Relaxed point defects in In2S3 (P61)

Each is one defect in a periodic cell, named by the atoms that it adds and removes. Nearby atoms may have rearranged, and its site needn't be the most stable one. Unless it was free, the lattice is the bulk crystal's, which may come from another functional.

S in place of one In atom (In35S55, charge +3), loosely relaxed in r2SCAN:
90
Lattice="10.511 6.0685 0 0 12.1371 0 0 0 18.7564" pbc="T T T"
S 4.756 4.149 0.108
S 1.355 10.163 0.11
S 8.27 10.165 0.295
S 4.587 11.963 0.349
S 1.111 5.908 0.512
S 8.34 5.884 0.585
S 8.211 10.113 2.48
In 4.772 3.957 2.605
In 1.378 10.027 2.611
S 6.268 14.165 2.612
S 2.977 8.151 2.655
In 4.847 12.158 2.95
In 1.659 6.062 3.022
S 9.373 8.678 3.039
S 8.901 11.961 2.95
In 8.305 5.596 3.133
S 6.316 9.844 3.06
S 5.86 6.099 3.206
S 2.291 12.251 3.187
S 2.532 3.801 3.521
S 9.648 15.659 3.505
S 1.118 6.369 5.504
S 8.519 6.279 5.582
In 9.193 12.09 5.612
S 4.921 12.32 5.568
In 6.011 6.174 5.732
In 2.422 12.211 5.703
In 2.435 4.259 6.21
In 9.562 16.196 6.227
S 1.125 2.079 6.324
S 4.646 8.159 6.332
S 8.03 14.16 6.273
S 4.913 4.188 6.633
S 8.338 10.078 6.643
In 5.894 10.315 6.575
S 1.509 10.16 6.653
In 1.116 2.181 8.845
S 2.087 4.457 8.83
In 8.083 14.235 8.819
S 9.107 16.484 8.809
In 4.569 8.165 8.891
S 5.555 10.45 9.079
In 4.537 4.268 9.358
In 1.033 10.336 9.388
S 2.186 8.069 9.474
S 9.238 8.081 9.483
In 8.035 10.297 9.495
S 5.701 14.148 9.452
S 5.899 6.327 9.767
S 2.349 12.425 9.781
S 9.353 12.38 9.775
S 4.233 4.062 12.023
In 9.235 8.135 11.999
In 2.187 8.151 11.993
In 5.703 14.222 11.973
S 0.733 10.14 12.052
S 7.766 10.111 12.127
In 5.605 6.097 12.473
In 2.118 12.163 12.498
In 9.112 12.177 12.51
S 1.138 5.987 12.595
S 8.154 5.989 12.588
S 4.656 12.055 12.591
S 0.98 2.215 12.935
S 4.462 8.288 12.901
S 7.968 14.361 12.914
In 1.089 6.009 15.094
In 8.078 5.989 15.081
In 4.621 12.083 15.091
S 5.65 5.712 15.172
S 2.176 11.807 15.225
S 9.162 11.827 15.221
In 1.111 1.87 15.584
In 4.59 7.921 15.565
In 8.085 14.035 15.59
S 5.969 10.081 15.742
S 9.459 16.185 15.741
S 2.408 4.019 15.793
S 9.109 8.067 16.019
S 5.616 14.121 16.031
S 2.137 8.003 16.075
In 5.77 10.039 18.214
In 9.492 16.072 18.229
In 2.361 3.996 18.285
S 4.988 7.741 18.288
S 8.421 13.872 18.305
S 1.387 1.74 18.442
In 9.477 7.922 18.526
In 2.536 7.93 18.715
In 5.963 14.057 18.663

S in place of one In atom (In35S55, charge +1), loosely relaxed in r2SCAN:
90
Lattice="10.511 6.0685 0 0 12.1371 0 0 0 18.7564" pbc="T T T"
S 4.77 4.054 0.139
S 1.262 10.119 0.088
S 8.152 10.127 0.184
S 4.495 11.927 0.248
S 1.135 5.831 0.427
S 8.191 5.87 0.465
S 7.901 10.01 2.347
In 1.267 10.036 2.594
S 6.242 14.017 2.604
In 4.76 3.859 2.652
S 2.868 8.177 2.661
S 5.939 9.534 2.733
S 9.214 8.515 2.79
In 4.826 11.978 2.887
In 8.287 6.042 3.145
S 9.559 12.48 3.136
In 1.465 6.155 3.209
S 2.307 12.23 3.153
S 5.787 6.044 3.262
S 9.521 16.061 3.52
S 2.506 3.883 3.561
S 4.949 12.295 5.518
In 9.46 12.334 5.561
In 2.46 12.198 5.663
In 5.934 6.164 5.778
S 8.383 6.473 5.766
S 1.416 6.465 5.888
S 1.18 2.06 6.345
In 2.46 4.263 6.257
S 4.675 8.239 6.339
In 9.473 16.404 6.253
S 8.108 14.283 6.354
In 6.001 10.36 6.568
S 4.931 4.138 6.688
S 1.433 10.215 6.652
S 8.448 10.319 6.656
In 1.164 2.124 8.854
S 2.119 4.382 8.939
In 4.615 8.194 8.876
In 8.17 14.313 8.853
S 9.137 16.581 8.923
S 5.642 10.458 9.073
In 4.562 4.225 9.38
In 1.062 10.323 9.381
In 8.153 10.353 9.401
S 2.234 8.07 9.476
S 9.274 8.086 9.459
S 5.781 14.135 9.486
S 5.895 6.317 9.77
S 2.402 12.384 9.809
S 9.424 12.448 9.827
In 2.213 8.115 11.994
In 9.246 8.13 11.971
In 5.733 14.188 11.998
S 4.272 4.031 12.051
S 0.761 10.099 12.066
S 7.799 10.115 12.064
In 5.633 6.078 12.461
In 2.129 12.134 12.507
In 9.148 12.16 12.512
S 1.172 5.951 12.605
S 8.176 5.975 12.568
S 4.67 12.026 12.601
S 0.984 2.181 12.93
S 4.489 8.263 12.887
S 7.988 14.334 12.948
S 5.666 5.682 15.148
In 1.113 5.953 15.114
In 8.099 5.961 15.068
In 4.616 12.028 15.104
S 2.169 11.768 15.209
S 9.179 11.775 15.2
In 1.099 1.831 15.608
In 4.559 7.869 15.556
In 8.087 13.979 15.616
S 2.451 3.955 15.748
S 5.939 10.016 15.727
S 9.442 16.143 15.741
S 2.106 8 16.013
S 9.104 8.041 15.979
S 5.613 14.072 16.012
S 4.89 7.674 18.249
In 5.695 9.965 18.214
In 9.389 16.06 18.243
In 2.382 3.97 18.257
S 8.402 13.814 18.291
S 1.335 1.722 18.378
In 9.409 7.898 18.542
In 2.445 7.87 18.72
In 5.948 13.97 18.68

S in place of one In atom (In35S55, charge +2, atomic moments summing to 0.6 μB), loosely relaxed in r2SCAN:
90
Lattice="10.511 6.0685 0 0 12.1371 0 0 0 18.7564" pbc="T T T"
S 4.712 4.101 0.105
S 1.304 10.104 0.079
S 8.174 10.122 0.159
S 4.516 11.94 0.302
S 1.084 5.84 0.469
S 8.245 5.784 0.481
S 8.07 10.027 2.322
In 4.653 3.927 2.606
In 1.334 10.021 2.579
S 6.183 14.129 2.608
S 2.918 8.157 2.652
S 9.253 8.439 2.719
S 6.142 9.685 2.859
In 4.831 12.058 2.911
In 8.251 5.782 3.062
S 5.776 6.065 3.213
In 1.45 6.215 3.189
S 2.271 12.233 3.17
S 9.467 12.852 3.17
S 9.596 15.772 3.534
S 2.413 3.918 3.557
S 4.927 12.314 5.528
S 8.471 6.35 5.589
In 5.972 6.145 5.722
In 2.436 12.198 5.681
In 9.41 12.38 5.66
S 1.36 6.471 5.841
In 2.446 4.269 6.26
S 4.731 8.209 6.326
In 9.515 16.339 6.339
S 1.166 2.064 6.351
S 8.041 14.306 6.403
In 6.005 10.361 6.523
S 8.459 10.291 6.574
S 4.923 4.163 6.674
S 1.471 10.18 6.663
In 1.165 2.134 8.863
S 2.112 4.401 8.921
In 4.647 8.191 8.871
In 8.129 14.326 8.923
S 9.152 16.579 8.94
S 5.651 10.471 9.028
In 4.552 4.251 9.395
S 9.267 8.094 9.444
In 1.089 10.32 9.411
In 8.143 10.352 9.406
S 2.264 8.074 9.478
S 5.739 14.146 9.495
S 5.914 6.318 9.78
S 2.408 12.396 9.814
S 9.423 12.446 9.801
In 2.226 8.109 12
In 9.233 8.125 11.966
In 5.696 14.198 12.012
S 4.245 4.05 12.06
S 0.769 10.092 12.068
S 7.789 10.116 12.052
In 5.628 6.078 12.484
In 2.121 12.136 12.52
In 9.138 12.161 12.503
S 1.164 5.951 12.592
S 8.171 5.972 12.577
S 4.659 12.026 12.607
S 0.967 2.181 12.936
S 4.494 8.267 12.909
S 7.971 14.336 12.918
In 1.093 5.951 15.095
In 8.099 5.95 15.076
In 4.606 12.035 15.11
S 5.667 5.677 15.167
S 2.161 11.768 15.218
S 9.161 11.765 15.187
In 1.082 1.826 15.607
In 4.574 7.872 15.572
In 8.066 13.964 15.587
S 5.937 10.032 15.746
S 9.447 16.111 15.71
S 2.415 3.958 15.759
S 2.114 7.97 16.036
S 9.098 8.012 16.03
S 5.597 14.088 16.01
In 5.696 9.982 18.226
In 9.449 15.997 18.196
In 2.317 3.967 18.259
S 4.916 7.684 18.276
S 8.377 13.797 18.284
S 1.354 1.696 18.401
In 9.437 7.871 18.594
In 2.462 7.844 18.708
In 5.924 14.02 18.668

In in place of one S atom (In37S53, charge +1), loosely relaxed in r2SCAN:
90
Lattice="10.511 6.0685 0 0 12.1371 0 0 0 18.7564" pbc="T T T"
In 5.904 13.953 -0.002
S 4.606 4.016 0.087
S 1.26 10.137 0.123
S 8.26 10.019 0.181
S 1.053 1.777 0.318
S 8.104 5.8 0.324
S 1.04 5.898 0.412
S 4.601 11.857 0.469
In 4.774 4.025 2.592
S 2.859 8.123 2.645
In 1.305 10.038 2.64
S 6.253 14.204 2.649
In 0.158 1.947 2.809
In 8.721 10.122 2.783
In 1.353 6.188 3.105
In 5.012 12.098 3.124
In 8.67 5.967 3.151
S 6.019 6.085 3.165
S 9.354 12.521 3.162
S 2.355 12.227 3.289
S 2.437 3.897 3.476
S 6.3 9.998 3.531
S 9.613 15.833 3.631
In 5.956 6.153 5.659
In 9.407 12.398 5.667
S 1.365 6.495 5.768
S 8.389 6.457 5.844
In 2.507 12.205 5.822
S 4.93 12.484 5.764
In 6.063 10.274 6.154
S 1.112 2.087 6.264
In 2.392 4.3 6.267
S 4.643 8.166 6.271
In 9.473 16.409 6.287
S 8.042 14.322 6.389
S 4.856 4.166 6.622
S 8.525 10.325 6.643
S 1.44 10.187 6.676
In 1.053 2.121 8.803
In 4.659 8.216 8.776
S 5.636 10.473 8.829
S 2.051 4.369 8.908
In 8.12 14.326 8.891
S 9.141 16.563 8.955
In 4.516 4.242 9.334
In 1.073 10.264 9.347
In 8.07 10.38 9.316
S 9.161 8.075 9.35
S 2.281 8.04 9.471
S 5.721 14.151 9.469
S 2.378 12.384 9.682
S 5.851 6.313 9.763
S 9.384 12.447 9.825
In 9.127 8.076 11.845
S 4.206 4.036 12.033
In 2.233 8.089 11.979
S 0.777 10.083 12.03
S 7.748 10.095 11.998
In 5.688 14.212 11.973
In 5.589 6.068 12.449
In 2.158 12.108 12.352
S 8.146 5.908 12.496
In 9.102 12.141 12.493
S 0.974 2.204 12.607
S 1.141 5.955 12.634
S 4.659 12.029 12.583
S 4.478 8.253 12.932
S 7.931 14.313 12.945
In 8.106 5.835 14.996
In 1.01 1.926 15.108
S 5.666 5.675 15.132
In 1.041 5.981 15.143
S 2.075 11.866 15.143
In 4.546 12.047 15.102
S 9.117 11.74 15.167
In 4.578 7.876 15.621
In 8.019 13.932 15.63
S 9.465 16.048 15.686
S 9.116 7.991 15.773
S 5.866 10.064 15.781
S 2.257 3.898 15.883
S 2.105 7.979 16.044
S 5.552 14.057 16.055
In 9.398 16.048 18.202
S 4.914 7.702 18.281
In 9.206 7.846 18.284
In 5.869 9.973 18.313
S 8.356 13.816 18.281
In 2.178 3.881 18.407
In 2.473 7.901 18.741

In in place of one S atom (In37S53, charge +3), loosely relaxed in r2SCAN:
90
Lattice="10.511 6.0685 0 0 12.1371 0 0 0 18.7564" pbc="T T T"
S 4.668 3.999 0.049
S 1.277 10.21 0.067
S 8.295 10.004 0.249
S 1.203 1.845 0.256
S 1.098 5.916 0.442
S 8.264 5.884 0.507
S 4.626 11.815 0.578
In 4.659 3.876 2.523
In 1.236 10.134 2.558
S 6.293 14.207 2.635
S 2.789 8.223 2.671
In 0.623 2.244 2.779
In 8.653 9.87 2.793
In 8.083 5.512 3.057
S 5.655 6.059 3.144
In 1.349 6.246 3.118
In 5.156 12.035 3.105
S 9.343 12.236 3.209
S 2.174 12.343 3.3
S 2.419 3.947 3.549
S 9.543 15.733 3.495
S 6.311 9.832 3.583
S 8.35 6.388 5.46
S 4.877 12.398 5.63
In 5.843 6.168 5.677
In 9.398 12.331 5.732
S 1.349 6.517 5.783
In 2.428 12.258 5.837
In 6.058 10.243 6.229
In 9.454 16.372 6.239
S 1.105 2.158 6.331
S 4.6 8.177 6.32
S 8.02 14.289 6.336
In 2.37 4.372 6.464
S 1.41 10.183 6.592
S 4.843 4.169 6.672
S 8.518 10.255 6.669
In 4.63 8.243 8.844
S 5.619 10.503 8.842
In 1.043 2.137 8.884
In 8.086 14.339 8.859
S 9.091 16.602 8.851
S 2.03 4.399 9.03
In 1.026 10.281 9.31
In 4.509 4.265 9.433
S 2.24 8.062 9.446
S 9.141 8.07 9.359
In 8.056 10.383 9.366
S 5.701 14.172 9.477
S 2.389 12.365 9.623
S 5.839 6.342 9.802
S 9.361 12.471 9.8
In 9.114 8.079 11.856
In 2.209 8.125 11.96
S 0.733 10.109 11.985
S 7.75 10.113 12.018
In 5.705 14.21 11.99
S 4.222 4.037 12.094
In 2.167 12.096 12.318
S 8.135 5.917 12.515
In 5.576 6.093 12.492
In 9.113 12.158 12.492
S 0.982 2.199 12.559
S 1.146 5.978 12.606
S 4.674 12.014 12.56
S 4.451 8.278 12.943
S 7.951 14.331 12.952
In 8.096 5.874 15.002
In 1.056 1.942 15.056
In 1.049 6.029 15.105
S 2.085 11.867 15.112
In 4.557 12.021 15.07
S 5.664 5.702 15.176
S 9.135 11.752 15.178
In 4.575 7.9 15.623
In 8.032 13.94 15.614
S 9.429 16.087 15.736
S 2.306 3.941 15.787
S 9.166 8.005 15.805
S 5.889 10.065 15.83
S 2.11 8.007 16.062
S 5.565 14.018 16.071
In 9.406 16.025 18.232
In 2.257 3.979 18.27
S 4.915 7.679 18.325
In 9.352 7.912 18.28
In 5.876 9.928 18.346
S 8.384 13.801 18.305
In 2.479 7.949 18.735
In 5.925 13.916 18.712

In in place of one S atom (In37S53, charge +5), relaxed in r2SCAN:
90
Lattice="10.511 6.0685 0 0 12.1371 0 0 0 18.7564" pbc="T T T"
S 4.902 4.09 0.049
S 1.447 9.909 0.144
S 8.669 13.806 0.169
S 1.247 5.564 0.433
S 8.228 5.711 0.369
S 4.528 12.087 0.453
In 2.586 7.707 0.563
S 9.62 8.206 2.431
In 4.809 4.04 2.612
S 6.298 14.207 2.64
In 1.32 10.149 2.709
S 2.754 8.097 3.007
In 8.397 6.066 3.11
S 5.866 6.203 3.148
In 4.895 12.23 3.21
S 2.343 12.32 3.216
S 9.459 12.264 3.219
S 5.939 9.969 3.298
In 8.384 10.043 3.525
S 9.547 16.03 3.503
S 2.568 3.936 3.616
In 1.414 6.106 3.639
In 5.903 6.187 5.674
S 8.35 6.516 5.72
In 2.37 12.299 5.748
In 9.316 12.412 5.784
S 4.835 12.523 5.813
S 1.254 6.445 6.124
S 8.346 10.132 6.109
In 5.805 10.254 6.081
S 7.918 14.371 6.191
In 9.422 16.45 6.221
S 4.49 8.131 6.274
S 1.036 2.15 6.374
In 2.45 4.236 6.413
S 1.37 10.245 6.629
S 4.915 4.215 6.738
In 7.928 14.328 8.683
In 4.559 8.186 8.78
S 5.571 10.451 8.781
In 1.08 2.142 8.889
S 9.021 16.518 8.873
S 2.073 4.382 9.037
In 0.965 10.312 9.316
S 9.241 12.261 9.27
In 4.527 4.298 9.44
S 2.183 8.088 9.441
S 5.594 14.122 9.403
S 9.16 8.031 9.465
In 7.857 10.156 9.501
S 2.323 12.366 9.776
S 5.807 6.398 9.903
In 9.236 12.203 11.79
In 2.186 8.189 11.919
In 5.663 14.134 11.882
In 9.205 8.087 11.975
S 0.661 10.09 12.025
S 4.278 4.002 12.127
S 7.841 10.188 12.13
S 1.141 5.884 12.252
In 2.106 12.086 12.421
S 4.689 11.971 12.539
In 5.576 6.078 12.569
S 8.082 14.267 12.589
S 8.098 6.027 12.772
S 0.937 2.122 12.935
S 4.32 8.197 13.108
In 1.179 5.671 14.668
In 4.635 11.982 15.019
S 2.202 11.64 15.11
In 8.073 14.032 15.066
S 5.578 5.632 15.303
In 7.995 6.022 15.283
S 9.242 11.786 15.502
In 1.079 1.669 15.554
S 2.491 3.793 15.564
In 4.376 7.76 15.701
S 9.371 16.064 15.748
S 5.807 9.929 15.858
S 1.778 7.7 15.966
S 5.829 13.918 16.061
S 9.14 8.029 16.227
In 10.35 12.728 17.474
In 2.604 3.769 18.046
S 1.614 1.519 18.213
In 5.13 10.07 18.195
In 9.542 16.018 18.248
S 4.841 7.674 18.387
In 9.723 7.614 18.709
In 6.088 13.972 18.739

In in place of one S atom (In37S53, charge -1), relaxed in r2SCAN:
90
Lattice="10.511 6.0685 0 0 12.1371 0 0 0 18.7564" pbc="T T T"
In 2.412 7.884 0.028
In 5.936 13.938 0.012
S 4.633 3.977 0.1
S 1.214 10.13 0.178
S 1.084 5.798 0.4
S 8.262 9.928 0.362
S 4.609 11.866 0.425
In 0.481 2.022 2.343
In 4.804 4.054 2.616
S 2.745 8.077 2.687
In 1.186 9.983 2.709
S 6.24 14.191 2.671
In 8.643 6.3 3.091
In 1.303 6.109 3.17
S 5.912 6.15 3.158
In 8.61 9.692 3.169
In 4.935 12.134 3.156
S 9.326 12.289 3.174
S 2.351 12.152 3.274
S 2.561 3.963 3.644
S 6.048 10.012 3.575
S 9.481 15.921 3.635
In 5.954 6.192 5.638
In 9.344 12.369 5.648
S 1.292 6.497 5.848
In 2.437 12.264 5.811
S 8.358 6.506 5.949
S 4.85 12.583 5.861
In 5.921 10.329 6.159
In 9.414 16.432 6.222
S 1.078 2.14 6.333
In 2.407 4.334 6.325
S 4.58 8.163 6.312
S 8.008 14.309 6.384
S 4.874 4.226 6.697
S 1.387 10.233 6.674
S 8.394 10.325 6.664
In 4.636 8.208 8.795
In 1.077 2.131 8.852
S 5.599 10.466 8.887
In 8.116 14.301 8.872
S 2.073 4.381 8.978
S 9.107 16.541 8.956
In 1.039 10.287 9.338
In 8.042 10.329 9.331
In 4.542 4.259 9.366
S 9.199 8.062 9.445
S 2.251 8.059 9.469
S 5.719 14.152 9.486
S 2.375 12.379 9.726
S 5.845 6.344 9.821
S 9.356 12.408 9.813
In 2.226 8.122 11.971
In 9.181 8.075 11.962
S 0.759 10.094 12.022
S 7.753 10.08 12.038
In 5.695 14.199 11.989
S 4.235 4.038 12.062
In 2.156 12.113 12.412
S 8.132 5.908 12.538
In 5.597 6.085 12.498
In 9.098 12.131 12.482
S 1.134 5.982 12.583
S 4.687 12.009 12.575
S 1 2.176 12.753
S 7.948 14.308 12.926
S 4.451 8.257 12.975
In 8.097 5.853 15.076
In 1.083 6.003 15.088
S 2.158 11.764 15.092
In 4.615 11.976 15.101
S 5.649 5.681 15.164
S 9.158 11.756 15.166
In 1.089 1.854 15.401
S 9.068 8.075 15.596
In 8.048 13.94 15.625
S 9.51 16.035 15.609
S 2.426 3.995 15.659
In 4.577 7.876 15.692
S 5.94 10.014 15.819
S 5.579 14.025 16.031
S 2.097 7.998 16.061
S 1.186 1.664 18.103
In 9.185 7.903 18.135
In 9.395 16.103 18.132
In 2.263 3.911 18.162
S 4.86 7.721 18.338
S 8.38 13.845 18.268
In 5.921 9.962 18.379
S 7.95 5.85 18.612

In in place of one S atom (In37S53, charge -3), loosely relaxed in r2SCAN:
90
Lattice="10.511 6.0685 0 0 12.1371 0 0 0 18.7564" pbc="T T T"
In 2.424 7.935 0.001
S 4.744 4.087 0.065
S 1.245 10.183 0.103
S 4.506 11.956 0.22
S 1.116 5.84 0.373
S 8.121 5.817 0.412
In 8.407 10.249 2.412
In 4.725 3.96 2.583
S 9.715 8.143 2.638
S 2.739 8.18 2.617
S 6.011 9.783 2.631
S 6.206 14.139 2.585
In 1.382 10.265 2.662
In 4.894 12.004 3.036
S 9.344 12.434 3.016
In 1.364 6.159 3.12
S 5.831 6.088 3.219
In 8.374 6.09 3.156
S 2.448 12.319 3.39
S 2.462 3.94 3.499
S 9.616 16.103 3.54
S 5.428 12.061 5.518
In 9.282 12.282 5.623
In 5.81 6.014 5.74
S 1.309 6.633 5.672
S 8.246 6.403 5.818
In 6.081 9.803 6.224
In 2.919 12.744 6.186
S 0.494 2.509 6.312
In 2.208 4.401 6.271
S 4.363 7.927 6.306
S 8.102 14.415 6.312
In 9.557 16.455 6.317
S 4.7 4.014 6.614
In 8.8 9.751 6.581
S 1.457 10.458 6.735
In 1.137 2.084 8.753
In 4.514 8.182 8.812
S 5.57 10.351 8.834
In 8.17 14.342 8.814
S 2.053 4.389 8.973
S 9.118 16.583 8.999
In 4.496 4.192 9.332
In 8.188 10.201 9.266
In 1.09 10.379 9.292
S 2.149 8.057 9.493
S 5.763 14.145 9.475
S 9.398 7.678 9.599
S 5.778 6.289 9.768
S 2.476 12.428 9.844
S 9.384 12.542 9.869
S 7.877 10.07 11.928
In 9.303 8.053 11.99
In 2.19 8.167 11.98
In 5.73 14.202 11.979
S 4.237 4.017 12.074
S 0.769 10.162 12.057
In 9.13 12.196 12.402
In 5.574 6.081 12.472
In 2.188 12.164 12.471
S 1.173 5.995 12.602
S 8.106 5.951 12.617
S 4.728 12.033 12.647
S 4.451 8.267 12.93
S 7.967 14.362 12.95
S 1.006 2.179 13
In 8.051 5.926 15.105
In 1.074 5.966 15.097
S 9.141 11.762 15.11
S 5.606 5.723 15.184
S 2.202 11.739 15.182
In 4.652 11.97 15.181
In 1.075 1.77 15.632
In 8.054 13.949 15.603
S 2.391 3.963 15.725
In 4.557 7.942 15.663
S 9.412 16.097 15.743
S 5.935 10.014 15.892
S 9.115 7.922 16.022
S 2.066 7.996 16.038
S 5.59 14.089 15.992
In 2.358 3.949 18.226
S 1.393 1.682 18.301
S 4.856 7.697 18.299
S 8.378 13.808 18.267
In 9.376 16.058 18.263
In 5.888 9.936 18.618
S 8.399 10.175 18.631
In 9.451 7.893 18.735
In 5.913 13.967 18.699

In in place of one S atom (In37S53, charge +2, atomic moments summing to 0.6 μB), relaxed in r2SCAN:
90
Lattice="10.511 6.0685 0 0 12.1371 0 0 0 18.7564" pbc="T T T"
S 4.636 4.02 0.085
S 1.278 10.162 0.107
S 8.267 10.027 0.205
S 1.12 1.799 0.29
S 1.045 5.894 0.399
S 8.191 5.873 0.431
S 4.612 11.849 0.499
In 4.718 3.961 2.582
In 1.292 10.038 2.608
S 2.819 8.11 2.651
S 6.252 14.195 2.66
In 0.366 1.997 2.832
In 8.593 10.028 2.773
In 8.478 5.916 3.126
In 1.32 6.166 3.078
In 5.022 12.08 3.122
S 5.878 6.081 3.16
S 9.317 12.396 3.179
S 2.327 12.219 3.306
S 2.368 3.851 3.477
S 6.228 9.921 3.559
S 9.573 15.862 3.56
In 5.883 6.163 5.666
S 8.355 6.447 5.723
S 1.351 6.475 5.744
In 9.395 12.362 5.699
S 4.915 12.466 5.739
In 2.489 12.204 5.851
In 6.032 10.264 6.208
S 1.097 2.086 6.284
In 2.364 4.303 6.341
S 4.599 8.17 6.306
In 9.46 16.399 6.267
S 8.035 14.311 6.36
S 4.834 4.156 6.622
S 1.42 10.165 6.641
S 8.499 10.293 6.655
In 1.035 2.109 8.834
In 4.635 8.22 8.818
S 2.028 4.365 8.946
S 5.62 10.477 8.858
In 8.101 14.334 8.873
S 9.116 16.581 8.912
In 1.048 10.26 9.335
In 8.058 10.379 9.348
In 4.499 4.246 9.367
S 9.141 8.068 9.353
S 2.25 8.036 9.467
S 5.708 14.159 9.468
S 2.383 12.364 9.646
S 5.844 6.312 9.765
S 9.365 12.459 9.813
In 9.129 8.083 11.849
In 2.22 8.1 11.977
S 0.761 10.094 12.013
S 7.751 10.104 12.016
In 5.7 14.218 11.976
S 4.212 4.039 12.05
In 2.17 12.1 12.334
S 8.144 5.918 12.498
In 5.584 6.082 12.454
In 9.102 12.155 12.497
S 0.987 2.2 12.576
S 1.136 5.963 12.626
S 4.673 12.027 12.569
S 4.471 8.27 12.923
S 7.942 14.331 12.951
In 8.1 5.869 14.991
In 1.042 1.936 15.076
S 5.666 5.691 15.139
In 1.042 5.999 15.131
S 2.091 11.87 15.124
In 4.562 12.051 15.085
S 9.119 11.768 15.179
In 4.579 7.892 15.606
In 8.028 13.961 15.634
S 9.45 16.091 15.724
S 2.287 3.919 15.841
S 9.146 8.013 15.776
S 5.881 10.069 15.788
S 2.11 7.992 16.045
S 5.56 14.056 16.068
In 9.406 16.06 18.233
In 2.221 3.912 18.348
S 4.913 7.696 18.287
In 9.283 7.896 18.269
In 5.859 9.962 18.309
S 8.369 13.834 18.306
In 2.472 7.905 18.727
In 5.912 13.945 18.744

In in place of one S atom (In37S53, charge +4, atomic moments summing to 0.7 μB), loosely relaxed in r2SCAN:
90
Lattice="10.511 6.0685 0 0 12.1371 0 0 0 18.7564" pbc="T T T"
In 5.946 14.015 0.009
S 4.812 4.128 0.089
S 1.373 9.963 0.118
In 2.575 7.728 0.266
S 8.42 13.825 0.272
S 8.184 5.682 0.373
S 1.211 5.589 0.501
S 4.482 12.062 0.461
S 9.562 8.179 2.433
In 4.72 4.043 2.644
In 1.32 10.086 2.662
S 6.177 14.216 2.725
S 2.748 8.044 2.818
In 8.357 6.021 3.094
S 5.826 6.191 3.162
S 9.384 12.245 3.208
S 2.304 12.273 3.237
In 4.843 12.218 3.257
S 5.896 9.959 3.363
In 1.372 6.091 3.47
In 8.345 10.017 3.54
S 9.552 16.011 3.522
S 2.484 3.895 3.626
In 5.883 6.168 5.678
S 8.33 6.485 5.722
In 2.333 12.271 5.76
In 9.321 12.403 5.756
S 4.792 12.501 5.871
S 1.257 6.46 6.013
S 8.343 10.13 6.13
In 5.799 10.246 6.112
S 7.918 14.346 6.225
In 9.412 16.429 6.224
S 4.484 8.119 6.292
S 1.006 2.13 6.376
In 2.405 4.243 6.354
S 1.355 10.214 6.649
S 4.877 4.182 6.697
In 7.962 14.307 8.717
In 4.589 8.152 8.792
S 5.591 10.423 8.817
In 1.087 2.139 8.881
S 9.038 16.505 8.899
S 2.069 4.386 9.004
In 0.983 10.286 9.331
S 9.279 12.262 9.341
In 4.527 4.272 9.388
S 2.21 8.06 9.448
S 5.612 14.101 9.391
S 9.173 8.038 9.477
In 7.882 10.171 9.546
S 5.865 6.338 9.827
S 2.32 12.361 9.777
In 2.283 8.185 11.928
In 9.289 12.214 11.881
In 5.675 14.14 11.872
In 9.249 8.099 11.986
S 0.731 10.07 12.043
S 4.296 4.011 12.09
S 7.879 10.195 12.158
S 1.199 5.93 12.373
In 2.13 12.097 12.436
In 5.649 6.059 12.515
S 4.705 11.98 12.538
S 8.082 14.283 12.593
S 8.178 6 12.716
S 0.982 2.142 12.933
S 4.493 8.247 12.961
In 1.225 5.801 14.819
In 4.649 12.035 15.022
S 2.222 11.663 15.123
In 8.056 14.02 15.081
S 5.646 5.649 15.23
In 8.065 5.973 15.232
S 9.239 11.794 15.415
In 1.102 1.698 15.569
S 2.472 3.829 15.63
In 4.542 7.839 15.594
S 5.93 10.031 15.812
S 9.391 16.026 15.767
S 5.786 13.996 16.035
S 2.067 7.738 16.115
S 9.152 8.001 16.21
In 10.2 12.84 17.524
In 2.499 3.797 18.121
In 5.215 10.115 18.147
S 1.586 1.513 18.247
In 9.466 15.935 18.284
S 4.958 7.74 18.378
In 9.693 7.563 18.703

In in place of one S atom (In37S53, charge -2, atomic moments summing to 0.6 μB), loosely relaxed in r2SCAN:
90
Lattice="10.511 6.0685 0 0 12.1371 0 0 0 18.7564" pbc="T T T"
In 2.421 7.901 0.007
S 4.783 4.103 0.075
S 1.219 10.144 0.077
S 4.458 12 0.195
S 1.143 5.795 0.415
S 8.134 5.855 0.391
In 8.371 10.313 2.42
In 4.798 3.986 2.594
S 2.709 8.171 2.648
S 9.685 8.207 2.633
In 1.216 10.13 2.595
S 6.224 14.127 2.601
S 5.963 9.903 2.692
In 4.781 12.099 2.957
In 1.403 6.085 3.129
In 8.351 6.156 3.105
S 2.245 12.307 3.128
S 9.4 12.415 3.115
S 5.819 6.16 3.22
S 2.546 3.884 3.527
S 9.473 16.116 3.53
S 4.865 12.297 5.571
In 5.818 6.207 5.745
S 1.435 6.542 5.702
In 9.44 12.109 5.728
In 2.414 12.352 5.67
S 8.28 6.51 5.816
In 6.045 10.146 6.25
In 2.422 4.359 6.27
S 4.397 8.113 6.325
S 8.131 14.264 6.308
In 9.393 16.43 6.293
S 1.023 2.207 6.393
In 8.787 9.53 6.569
S 4.892 4.124 6.661
S 1.347 10.355 6.67
In 4.536 8.283 8.82
In 8.16 14.238 8.794
In 1.201 2.129 8.944
S 5.561 10.475 8.938
S 2.12 4.418 8.968
S 9.077 16.52 8.969
In 8.123 10.101 9.271
In 4.577 4.27 9.372
In 1.029 10.41 9.368
S 2.15 8.126 9.476
S 5.756 14.173 9.48
S 9.452 7.649 9.653
S 5.798 6.402 9.81
S 2.537 12.378 9.789
S 9.356 12.392 9.814
In 2.19 8.178 11.975
S 7.871 9.999 11.953
In 5.754 14.205 11.984
S 4.281 4.043 12.071
In 9.318 8.009 12.061
S 0.76 10.183 12.07
In 9.133 12.128 12.4
In 5.578 6.13 12.51
In 2.226 12.153 12.481
S 8.106 5.913 12.633
S 1.179 5.998 12.58
S 4.75 12.03 12.643
S 8.012 14.318 12.912
S 1.059 2.177 12.972
S 4.432 8.305 12.966
In 8.059 5.932 15.125
In 1.1 5.951 15.083
S 9.167 11.742 15.112
S 5.611 5.742 15.204
S 2.211 11.728 15.18
In 4.659 11.986 15.18
In 1.107 1.768 15.631
In 8.084 13.934 15.582
S 2.427 3.954 15.716
In 4.568 7.954 15.693
S 9.421 16.096 15.725
S 5.928 10.034 15.928
S 9.143 7.943 15.999
S 5.623 14.104 15.972
S 2.08 7.97 16.062
In 2.398 3.936 18.217
In 9.346 16.066 18.231
S 1.4 1.683 18.304
S 4.858 7.715 18.343
S 8.38 13.805 18.271
In 5.851 9.972 18.631
In 9.458 7.944 18.713
S 8.358 10.208 18.653
In 5.922 13.978 18.679
